Relaxed structures: In0.5Ga0.5As0.9375Sb0.0625/AlAs0.125Sb0.875 on InP(001)

Each layer is strained to the substrate's lattice, and an alloy is one quasirandom cell.

A superlattice of the two layers (Al24As27Ga10In14Sb21), relaxed in r2SCAN:
96
Lattice="8.3226 0 0 0 8.3226 0 0 0 36.6276" pbc="T T T"
Ga 4.105 4.099 0.62
In 4.138 0.062 0.703
In 0.046 4.175 0.74
In 0.026 8.303 0.803
As 6.105 4.14 2.074
As 2.213 4.221 2.215
As 6.218 0.013 2.271
As 2.109 8.232 2.36
Ga 2.145 6.188 3.728
In 6.177 6.18 3.731
In 2.105 2.109 3.778
In 6.205 2.138 3.76
As 0.105 6.123 5.13
As 8.314 2.188 5.3
As 4.053 6.228 5.286
As 4.159 2.077 5.371
Ga 0.04 4.207 6.676
Ga 4.127 4.165 6.67
In 0.033 8.269 6.681
Ga 4.122 8.306 6.679
As 6.227 4.244 7.977
As 2.101 4.152 8.09
As 6.119 8.23 8.086
As 2.2 0.016 8.199
Ga 6.106 6.196 9.445
In 6.213 2.114 9.542
Ga 2.2 6.205 9.472
Ga 2.127 2.127 9.555
Sb 8.306 6.24 10.839
As 0.112 2.091 10.955
As 4.16 6.126 10.957
As 4.063 2.198 11.078
Ga 4.131 4.201 12.524
In 4.127 8.285 12.472
In 0.05 0.048 12.56
In 0.022 4.124 12.581
As 6.227 0.017 14.015
As 6.129 4.156 13.988
As 2.186 4.273 14.061
As 2.111 8.219 14.137
In 2.128 2.103 15.54
In 6.197 2.079 15.588
Ga 2.095 6.229 15.573
In 6.241 6.254 15.572
As 0.026 2.073 17.098
As 0.114 6.25 17.071
As 4.058 6.267 17.065
As 4.138 2.065 17.185
Al 0.034 4.153 18.415
Al 4.135 4.193 18.412
Al 0.122 0.014 18.477
Al 4.051 8.301 18.497
As 2.092 0.028 19.997
Sb 6.243 0 19.963
Sb 2.093 4.146 20.032
Sb 6.236 4.155 19.974
Al 2.174 1.978 21.542
Al 6.251 6.244 21.541
Al 2.082 6.359 21.45
Al 6.138 2.071 21.593
Sb 0.007 2.063 23.067
As 4.144 2.059 23.061
Sb 0.03 6.258 23.091
Sb 4.141 6.255 23.081
Al 4.163 0.103 24.575
Al 4.148 4.05 24.555
Al 8.319 0.007 24.683
Al 0.014 4.152 24.658
Sb 2.108 0.015 26.219
Sb 6.212 0.015 26.222
Sb 2.107 4.144 26.223
Sb 6.217 4.147 26.223
Al 2.081 2.077 27.826
Al 6.244 2.065 27.844
Al 2.093 6.244 27.808
Al 6.229 6.259 27.827
Sb 0.014 2.046 29.431
Sb 4.15 2.057 29.42
Sb 0.012 6.277 29.441
Sb 4.149 6.273 29.429
Al 8.321 4.142 30.988
Al 4.165 4.16 30.964
Al 0.1 0.023 31.12
Al 4.065 0.01 31.067
As 2.118 0.043 32.58
Sb 6.209 0.041 32.6
Sb 2.097 4.142 32.558
Sb 6.226 4.117 32.575
Al 2.103 6.347 33.998
Al 2.196 2.003 34.124
Al 6.226 6.23 34.11
Al 6.105 2.09 34.267
Sb 0.035 2.051 35.624
Sb 0.035 6.269 35.588
As 4.102 2.142 35.711
Sb 4.129 6.184 35.661
